Relaxed surfaces of SbMn3Ni12 (Im-3m)

Miller indices refer to the conventional cell with roughly a = 7.2 Å. A slab's termination, or an adsorbate's site, needn't be the most stable one. Unless it was free, the lattice is the bulk crystal's, which may come from another functional.

A (111) slab (15 Mn, 60 Ni and 5 Sb atoms, net moment 92.9 μB), relaxed in r2SCAN:
80
Lattice="10.1453 0 0 5.0726 8.7861 0 0 0 22.6288" pbc="T T F"
Sb 0 0 6.861
Mn 7.617 4.398 7.12
Mn 12.673 4.398 7.12
Mn 10.145 8.777 7.12
Ni 3.777 2.18 7.236
Ni 6.369 2.18 7.236
Ni 5.073 4.425 7.236
Ni 2.558 0.006 7.251
Ni 7.588 0.006 7.251
Ni 1.284 2.212 7.251
Ni 8.861 2.212 7.251
Ni 10.145 4.403 7.264
Ni 3.799 6.568 7.251
Ni 6.346 6.568 7.251
Ni 8.886 6.584 7.264
Ni 11.405 6.584 7.264
Ni 3.789 0.683 9.242
Ni 6.356 0.683 9.242
Ni 2.487 2.94 9.242
Ni 7.659 2.94 9.242
Ni 8.847 5.108 9.214
Ni 11.443 5.108 9.214
Ni 3.77 5.163 9.242
Ni 6.376 5.163 9.242
Ni 10.145 7.356 9.214
Ni 1.254 0.724 9.25
Ni 8.891 0.724 9.25
Sb 5.073 2.929 9.281
Mn 10.145 2.928 9.254
Ni 5.073 7.338 9.25
Mn 7.608 7.322 9.254
Mn 12.682 7.322 9.254
Mn 2.536 1.464 11.314
Mn 7.609 1.464 11.314
Ni 10.145 1.491 11.277
Ni 8.858 3.628 11.314
Ni 11.433 3.628 11.314
Mn 5.073 5.857 11.314
Ni 7.571 5.857 11.314
Sb 10.145 5.857 11.314
Ni 12.72 5.857 11.314
Ni 6.364 8.04 11.277
Ni 13.926 8.04 11.277
Ni 8.858 8.087 11.314
Ni 11.433 8.087 11.314
Ni 5.073 1.437 11.351
Ni 3.781 3.674 11.351
Ni 6.364 3.674 11.351
Sb 0 0 13.348
Mn 5.073 0.001 13.375
Ni 3.818 2.204 13.378
Ni 6.327 2.204 13.378
Ni 8.862 2.245 13.386
Ni 11.428 2.245 13.386
Mn 2.537 4.393 13.375
Ni 5.073 4.377 13.378
Mn 7.608 4.393 13.375
Ni 10.145 4.359 13.414
Ni 6.376 6.552 13.386
Ni 8.847 6.607 13.414
Ni 11.443 6.607 13.414
Ni 13.915 6.552 13.386
Ni 7.659 8.775 13.386
Ni 12.632 8.775 13.386
Ni 1.296 0.748 15.393
Ni 3.788 0.717 15.378
Ni 6.357 0.717 15.378
Ni 8.849 0.748 15.393
Ni 2.515 2.922 15.378
Ni 7.63 2.922 15.378
Ni 3.799 5.147 15.378
Ni 6.346 5.147 15.378
Ni 8.886 5.13 15.365
Ni 11.405 5.13 15.365
Ni 5.073 7.29 15.393
Ni 10.145 7.312 15.365
Mn 10.145 2.938 15.509
Mn 7.617 7.317 15.509
Mn 12.673 7.317 15.509
Sb 5.073 2.929 15.768

A (110) slab (9 Mn, 36 Ni and 3 Sb atoms, net moment 56.2 μB), relaxed in r2SCAN with the first 16 atoms held:
48
Lattice="6.2127 0 0 -2.0709 5.8574 0 0 0 28.2098" pbc="T T F"
Ni 2.071 0.698 12.213
Ni -0.033 2.185 12.213
Ni 4.174 3.672 12.213
Ni 2.071 5.16 12.213
Ni 0 0 13.421
Mn 4.142 1.464 13.461
Ni 2.071 2.929 13.501
Mn 0 4.393 13.461
Ni 2.104 0.744 14.709
Ni 0 2.231 14.709
Ni 4.142 3.626 14.709
Ni 2.038 5.114 14.709
Sb 0 0 15.997
Ni 4.109 1.487 15.997
Mn 2.071 2.929 15.997
Ni 0.033 4.37 15.997
Ni 2.054 0.738 7.247
Ni 0.011 2.183 7.247
Ni 4.13 3.675 7.247
Ni 2.088 5.119 7.247
Ni 2.071 2.929 8.31
Ni 0 0 8.362
Mn 4.144 1.463 8.376
Mn -0.002 4.394 8.376
Ni 2.07 0.691 9.645
Ni -0.038 2.182 9.645
Ni 4.18 3.676 9.645
Ni 2.072 5.166 9.645
Mn 0 0 10.923
Ni 4.172 1.443 10.928
Sb 2.071 2.929 10.916
Ni -0.03 4.414 10.928
Ni 2.103 0.75 17.287
Ni 0.007 2.233 17.287
Ni 4.135 3.625 17.287
Ni 2.039 5.107 17.287
Mn 4.142 1.464 18.506
Ni 2.071 2.929 18.541
Mn 0 4.393 18.506
Ni 0 0 18.572
Ni 2.068 0.706 19.803
Ni -0.024 2.185 19.803
Ni 4.166 3.672 19.803
Ni 2.073 5.152 19.803
Ni 4.138 1.467 20.926
Ni 0.004 4.39 20.926
Mn 0 0 21.034
Sb 2.071 2.929 21.201

A (211) slab (12 Mn, 48 Ni and 4 Sb atoms, net moment 74.6 μB), relaxed in r2SCAN with the first 24 atoms held:
64
Lattice="6.2127 0 0 0 10.1453 0 0 0 25.2972" pbc="T T F"
Mn 0 0 10.812
Ni 0 2.496 10.812
Sb 0 5.073 10.812
Ni 0 7.649 10.812
Ni 2.071 1.288 11.51
Ni 2.071 8.857 11.51
Ni 2.104 3.785 11.556
Ni 2.104 6.361 11.556
Ni 4.174 0 12.254
Mn 4.142 2.536 12.277
Ni 4.109 5.073 12.3
Mn 4.142 7.609 12.277
Ni 6.18 1.288 12.997
Ni 0 3.785 13.044
Ni 0 6.361 13.044
Ni 6.18 8.857 12.997
Sb 2.071 0 13.741
Ni 2.071 2.576 13.741
Mn 2.071 5.073 13.741
Ni 2.071 7.569 13.741
Ni 4.142 3.785 14.439
Ni 4.142 6.361 14.439
Ni 4.174 1.288 14.485
Ni 4.174 8.857 14.485
Ni 2.09 1.259 7.349
Ni 2.071 3.829 7.317
Ni 2.071 6.316 7.317
Ni 2.09 8.886 7.349
Sb 4.303 0 7.585
Mn 4.173 5.073 7.841
Ni 4.124 2.562 7.967
Ni 4.124 7.583 7.967
Ni 0.012 1.302 8.628
Ni 6.202 3.778 8.584
Ni 6.202 6.367 8.584
Ni 0.012 8.843 8.628
Ni 2.057 0 9.385
Mn 2.066 2.537 9.4
Ni 2.103 5.073 9.355
Mn 2.066 7.608 9.4
Ni 4.146 1.249 10.075
Ni 4.116 3.79 10.068
Ni 4.116 6.356 10.068
Ni 4.146 8.896 10.075
Ni 6.157 0 15.211
Mn 0.009 2.535 15.169
Ni 0 5.073 15.174
Mn 0.009 7.61 15.169
Ni 2.071 3.782 15.902
Ni 2.071 6.364 15.902
Ni 2.097 1.305 15.952
Ni 2.097 8.841 15.952
Ni 4.177 2.507 16.64
Ni 4.177 7.638 16.64
Mn 4.13 0 16.75
Sb 4.152 5.073 16.922
Ni 0.007 1.282 17.303
Ni 0.041 3.741 17.315
Ni 0.041 6.404 17.315
Ni 0.007 8.863 17.303
Ni 1.886 5.073 17.949
Ni 1.898 0 17.951
Mn 2.087 2.522 18.095
Mn 2.087 7.623 18.095

A (100) slab (9 Mn, 36 Ni and 3 Sb atoms, net moment 56 μB), relaxed in r2SCAN with the first 16 atoms held:
48
Lattice="7.1738 0 0 0 7.1738 0 0 0 23.2755" pbc="T T F"
Mn 0 0 10.727
Mn 3.587 0 10.727
Ni 1.765 1.765 10.727
Ni 5.409 1.765 10.727
Mn 0 3.587 10.727
Sb 3.587 3.587 10.727
Ni 1.765 5.409 10.727
Ni 5.409 5.409 10.727
Ni 1.822 0 12.492
Ni 5.352 0 12.492
Ni 0 1.822 12.492
Ni 3.587 1.765 12.549
Ni 1.765 3.587 12.549
Ni 5.409 3.587 12.549
Ni 0 5.352 12.492
Ni 3.587 5.409 12.549
Sb 0 0 6.881
Mn 3.587 0 7.133
Mn 0 3.587 7.133
Mn 3.587 3.587 7.104
Ni 1.784 1.784 7.295
Ni 5.39 1.784 7.295
Ni 1.784 5.39 7.295
Ni 5.39 5.39 7.295
Ni 3.587 1.762 8.909
Ni 1.762 3.587 8.909
Ni 5.412 3.587 8.909
Ni 3.587 5.412 8.909
Ni 1.788 0 8.964
Ni 5.386 0 8.964
Ni 0 1.788 8.964
Ni 0 5.386 8.964
Mn 3.587 0 14.293
Ni 1.826 1.826 14.33
Ni 5.348 1.826 14.33
Mn 0 3.587 14.293
Mn 3.587 3.587 14.301
Ni 1.826 5.348 14.33
Ni 5.348 5.348 14.33
Sb 0 0 14.367
Ni 1.902 0 16.049
Ni 5.272 0 16.049
Ni 3.587 1.819 16.038
Ni 0 1.902 16.049
Ni 1.819 3.587 16.038
Ni 5.354 3.587 16.038
Ni 0 5.272 16.049
Ni 3.587 5.354 16.038
